Relaxed crystal structures

NiGa (P213), relaxed in PBEsol:
{"group": "P2_13", "cell": {"a": 4.598}, "sites": [["Ni", "4a", 0.1428, 0.1428, 0.1428], ["Ga", "4a", 0.843, 0.843, 0.843]]}

Ni8Ga7Ge (R3), relaxed in r2SCAN:
{"group": "R3", "cell": {"a": 6.534, "c": 15.891}, "sites": [["Ni", "3a", 0, 0, 0.0712], ["Ni", "3a", 0, 0, 0.5693], ["Ni", "9b", 0.9339, 0.3606, 0.1428], ["Ni", "9b", 0.9236, 0.3549, 0.6448], ["Ge", "3a", 0, 0, 0.4219], ["Ga", "3a", 0, 0, 0.921], ["Ga", "9b", 0.7333, 0.9622, 0.1937], ["Ga", "9b", 0.7288, 0.9524, 0.6922]]}

Ni8Be3AlSi4 (R3), relaxed in r2SCAN:
{"group": "R3", "cell": {"a": 6.174, "c": 15.116}, "sites": [["Ni", "3a", 0, 0, 0.0712], ["Ni", "3a", 0, 0, 0.563], ["Ni", "9b", 0.937, 0.3628, 0.1317], ["Ni", "9b", 0.9225, 0.3496, 0.6341], ["Si", "3a", 0, 0, 0.4105], ["Al", "3a", 0, 0, 0.9196], ["Si", "9b", 0.7265, 0.9665, 0.1852], ["Be", "9b", 0.737, 0.9559, 0.6845]]}

Ni12Be5AlSi6 (P3), relaxed in r2SCAN:
{"group": "P3", "cell": {"a": 6.154, "c": 7.508}, "sites": [["Ni", "1a", 0, 0, 0.145], ["Ni", "1b", "1/3", "2/3", 0.4816], ["Ni", "1c", "2/3", "1/3", 0.828], ["Ni", "3d", 0.9428, 0.3596, 0.2845], ["Ni", "3d", 0.2602, 0.0236, 0.6215], ["Ni", "3d", 0.597, 0.6903, 0.9532], ["Be", "1a", 0, 0, 0.8463], ["Be", "1b", "1/3", "2/3", 0.1875], ["Al", "1c", "2/3", "1/3", 0.5063], ["Be", "3d", 0.7356, 0.9621, 0.3888], ["Si", "3d", 0.0571, 0.629, 0.7152], ["Si", "3d", 0.3841, 0.2989, 0.0699]]}

Ni12Al11Si (P3), relaxed in r2SCAN:
{"group": "P3", "cell": {"a": 6.47, "c": 7.87}, "sites": [["Ni", "1a", 0, 0, 0.145], ["Ni", "1b", "1/3", "2/3", 0.479], ["Ni", "1c", "2/3", "1/3", 0.8046], ["Ni", "3d", 0.9229, 0.3613, 0.291], ["Ni", "3d", 0.2738, 0.0344, 0.615], ["Ni", "3d", 0.5974, 0.6943, 0.9515], ["Al", "1a", 0, 0, 0.8412], ["Al", "1b", "1/3", "2/3", 0.178], ["Si", "1c", "2/3", "1/3", 0.5118], ["Al", "3d", 0.7294, 0.9555, 0.3838], ["Al", "3d", 0.0665, 0.6306, 0.7181], ["Al", "3d", 0.3969, 0.2922, 0.0504]]}

Ni12Al11Si (P-3m1), relaxed in r2SCAN:
{"group": "P-3m1", "cell": {"a": 8.078, "c": 4.947}, "sites": [["Si", "1a", 0, 0, 0], ["Al", "3e", 0.5, 0, 0], ["Al", "2d", "1/3", "2/3", 0.6759], ["Al", "6i", 0.1678, 0.8322, 0.3387], ["Ni", "1b", 0, 0, 0.5], ["Ni", "3f", 0.5, 0, 0.5], ["Ni", "2d", "1/3", "2/3", 0.1758], ["Ni", "6i", 0.1611, 0.8389, 0.8411]]}

Ni12Al11Si (P4/mmm), relaxed in r2SCAN:
{"group": "P4/mmm", "cell": {"a": 5.708, "c": 8.58}, "sites": [["Si", "1a", 0, 0, 0], ["Al", "1c", 0.5, 0.5, 0], ["Al", "2f", 0, 0.5, 0], ["Al", "2g", 0, 0, 0.3362], ["Al", "2h", 0.5, 0.5, 0.3294], ["Al", "4i", 0, 0.5, 0.3327], ["Ni", "8r", 0.2434, 0.2434, 0.1618], ["Ni", "4k", 0.252, 0.252, 0.5]]}
